Relaxed structures: Y6InBiO2

A uniaxial stress strained Y6InBiO2 along [110]. Positive strain is tensile. The atoms and the rest of the lattice relaxed, so that the only stress is the imposed one.

Y6InBiO2 (Fm-3m), relaxed in LDA (SIESTA):
{"group": "Fm-3m", "cell": {"a": 9.395}, "sites": [["Bi", "4a", 0, 0, 0], ["In", "4b", 0, 0, 0.5], ["O", "8c", 0.25, 0.25, 0.25], ["Y", "24d", 0, 0.25, 0.25]]}

Y6InBiO2 (Fm-3m), -0.5% uniaxial strain along [110], relaxed in r2SCAN (our DFT code):
{"group": "Immm", "cell": {"a": 6.735, "b": 6.777, "c": 9.595}, "sites": [["Bi", "2a", 0, 0, 0], ["In", "2c", 0, 0, 0.5], ["O", "4j", 0, 0.5, 0.2502], ["Y", "2b", 0, 0.5, 0.5], ["Y", "2d", 0, 0.5, 0], ["Y", "8k", 0.25, 0.25, 0.25]]}

Y6InBiO2 (Fm-3m), -0.5% uniaxial strain along [110], relaxed in PBEsol (our DFT code):
{"group": "Immm", "cell": {"a": 6.664, "b": 6.706, "c": 9.491}, "sites": [["Bi", "2a", 0, 0, 0], ["In", "2c", 0, 0, 0.5], ["O", "4j", 0, 0.5, 0.2502], ["Y", "2b", 0, 0.5, 0.5], ["Y", "2d", 0, 0.5, 0], ["Y", "8k", 0.25, 0.25, 0.25]]}

Y6InBiO2 (Fm-3m), -0.5% uniaxial strain along [110], relaxed in HSE06 (our DFT code):
{"group": "Immm", "cell": {"a": 6.723, "b": 6.763, "c": 9.581}, "sites": [["Bi", "2a", 0, 0, 0], ["In", "2c", 0, 0, 0.5], ["O", "4j", 0, 0.5, 0.2503], ["Y", "2b", 0, 0.5, 0.5], ["Y", "2d", 0, 0.5, 0], ["Y", "8k", 0.25, 0.25, 0.25]]}

Y6InBiO2 (Fm-3m), -0.5% uniaxial strain along [110], relaxed in LDA (SIESTA):
{"group": "Immm", "cell": {"a": 6.61, "b": 6.652, "c": 9.411}, "sites": [["Bi", "2a", 0, 0, 0], ["In", "2c", 0, 0, 0.5], ["O", "4j", 0, 0.5, 0.2502], ["Y", "2b", 0, 0.5, 0.5], ["Y", "2d", 0, 0.5, 0], ["Y", "8k", 0.25, 0.25, 0.25]]}

Y6InBiO2 (Fm-3m), +0.5% uniaxial strain along [110], relaxed in r2SCAN (our DFT code):
{"group": "Immm", "cell": {"a": 6.761, "b": 6.803, "c": 9.55}, "sites": [["Bi", "2a", 0, 0, 0], ["In", "2c", 0, 0, 0.5], ["O", "4j", 0, 0.5, 0.2502], ["Y", "2b", 0, 0.5, 0.5], ["Y", "2d", 0, 0.5, 0], ["Y", "8k", 0.25, 0.25, 0.25]]}

Y6InBiO2 (Fm-3m), +0.5% uniaxial strain along [110], relaxed in PBEsol (our DFT code):
{"group": "Immm", "cell": {"a": 6.69, "b": 6.731, "c": 9.453}, "sites": [["Bi", "2a", 0, 0, 0], ["In", "2c", 0, 0, 0.5], ["O", "4j", 0, 0.5, 0.2501], ["Y", "2b", 0, 0.5, 0.5], ["Y", "2d", 0, 0.5, 0], ["Y", "8k", 0.25, 0.25, 0.25]]}

Y6InBiO2 (Fm-3m), +0.5% uniaxial strain along [110], relaxed in HSE06 (our DFT code):
{"group": "Immm", "cell": {"a": 6.751, "b": 6.79, "c": 9.529}, "sites": [["Bi", "2a", 0, 0, 0], ["In", "2c", 0, 0, 0.5], ["O", "4j", 0, 0.5, 0.2503], ["Y", "2b", 0, 0.5, 0.5], ["Y", "2d", 0, 0.5, 0], ["Y", "8k", 0.25, 0.25, 0.25]]}

Y6InBiO2 (Fm-3m), +0.5% uniaxial strain along [110], relaxed in LDA (SIESTA):
{"group": "Immm", "cell": {"a": 6.632, "b": 6.677, "c": 9.379}, "sites": [["Bi", "2a", 0, 0, 0], ["In", "2c", 0, 0, 0.5], ["O", "4j", 0, 0.5, 0.2502], ["Y", "2b", 0, 0.5, 0.5], ["Y", "2d", 0, 0.5, 0], ["Y", "8k", 0.25, 0.25, 0.25]]}

Y6InBiO2 (Fm-3m), +1% uniaxial strain along [110], relaxed in r2SCAN (our DFT code):
{"group": "Immm", "cell": {"a": 6.754, "b": 6.837, "c": 9.528}, "sites": [["Bi", "2a", 0, 0, 0], ["In", "2c", 0, 0, 0.5], ["O", "4j", 0, 0.5, 0.2505], ["Y", "2b", 0, 0.5, 0.5], ["Y", "2d", 0, 0.5, 0], ["Y", "8k", 0.25, 0.25, 0.25]]}

Y6InBiO2 (Fm-3m), +1% uniaxial strain along [110], relaxed in PBEsol (our DFT code):
{"group": "Immm", "cell": {"a": 6.682, "b": 6.765, "c": 9.434}, "sites": [["Bi", "2a", 0, 0, 0], ["In", "2c", 0, 0, 0.5], ["O", "4j", 0, 0.5, 0.2503], ["Y", "2b", 0, 0.5, 0.5], ["Y", "2d", 0, 0.5, 0], ["Y", "8k", 0.25, 0.25, 0.25]]}

Y6InBiO2 (Fm-3m), +1% uniaxial strain along [110], relaxed in HSE06 (our DFT code):
{"group": "Immm", "cell": {"a": 6.75, "b": 6.824, "c": 9.498}, "sites": [["Bi", "2a", 0, 0, 0], ["In", "2c", 0, 0, 0.5], ["O", "4j", 0, 0.5, 0.2505], ["Y", "2b", 0, 0.5, 0.5], ["Y", "2d", 0, 0.5, 0], ["Y", "8k", 0.25, 0.25, 0.25]]}

Y6InBiO2 (Fm-3m), +1% uniaxial strain along [110], relaxed in LDA (SIESTA):
{"group": "Immm", "cell": {"a": 6.622, "b": 6.71, "c": 9.363}, "sites": [["Bi", "2a", 0, 0, 0], ["In", "2c", 0, 0, 0.5], ["O", "4j", 0, 0.5, 0.2503], ["Y", "2b", 0, 0.5, 0.5], ["Y", "2d", 0, 0.5, 0], ["Y", "8k", 0.25, 0.25, 0.25]]}

Y6InBiO2 (Fm-3m), +1% uniaxial strain along [110], other dimensions held, relaxed in r2SCAN (our DFT code):
{"group": "Immm", "cell": {"a": 6.769, "b": 6.837, "c": 9.573}, "sites": [["Bi", "2a", 0, 0, 0], ["In", "2c", 0, 0, 0.5], ["O", "4j", 0, 0.5, 0.2504], ["Y", "2b", 0, 0.5, 0.5], ["Y", "2d", 0, 0.5, 0], ["Y", "8k", 0.25, 0.25, 0.25]]}

Y6InBiO2 (Fm-3m), +1% uniaxial strain along [110], other dimensions held, relaxed in PBEsol (our DFT code):
{"group": "Immm", "cell": {"a": 6.698, "b": 6.765, "c": 9.472}, "sites": [["Bi", "2a", 0, 0, 0], ["In", "2c", 0, 0, 0.5], ["O", "4j", 0, 0.5, 0.2502], ["Y", "2b", 0, 0.5, 0.5], ["Y", "2d", 0, 0.5, 0], ["Y", "8k", 0.25, 0.25, 0.25]]}

Y6InBiO2 (Fm-3m), +1% uniaxial strain along [110], other dimensions held, relaxed in HSE06 (our DFT code):
{"group": "Immm", "cell": {"a": 6.756, "b": 6.824, "c": 9.555}, "sites": [["Bi", "2a", 0, 0, 0], ["In", "2c", 0, 0, 0.5], ["O", "4j", 0, 0.5, 0.2504], ["Y", "2b", 0, 0.5, 0.5], ["Y", "2d", 0, 0.5, 0], ["Y", "8k", 0.25, 0.25, 0.25]]}

Y6InBiO2 (Fm-3m), +1% uniaxial strain along [110], other dimensions held, relaxed in LDA (SIESTA):
{"group": "Immm", "cell": {"a": 6.643, "b": 6.71, "c": 9.395}, "sites": [["Bi", "2a", 0, 0, 0], ["In", "2c", 0, 0, 0.5], ["O", "4j", 0, 0.5, 0.2502], ["Y", "2b", 0, 0.5, 0.5], ["Y", "2d", 0, 0.5, 0], ["Y", "8k", 0.25, 0.25, 0.25]]}
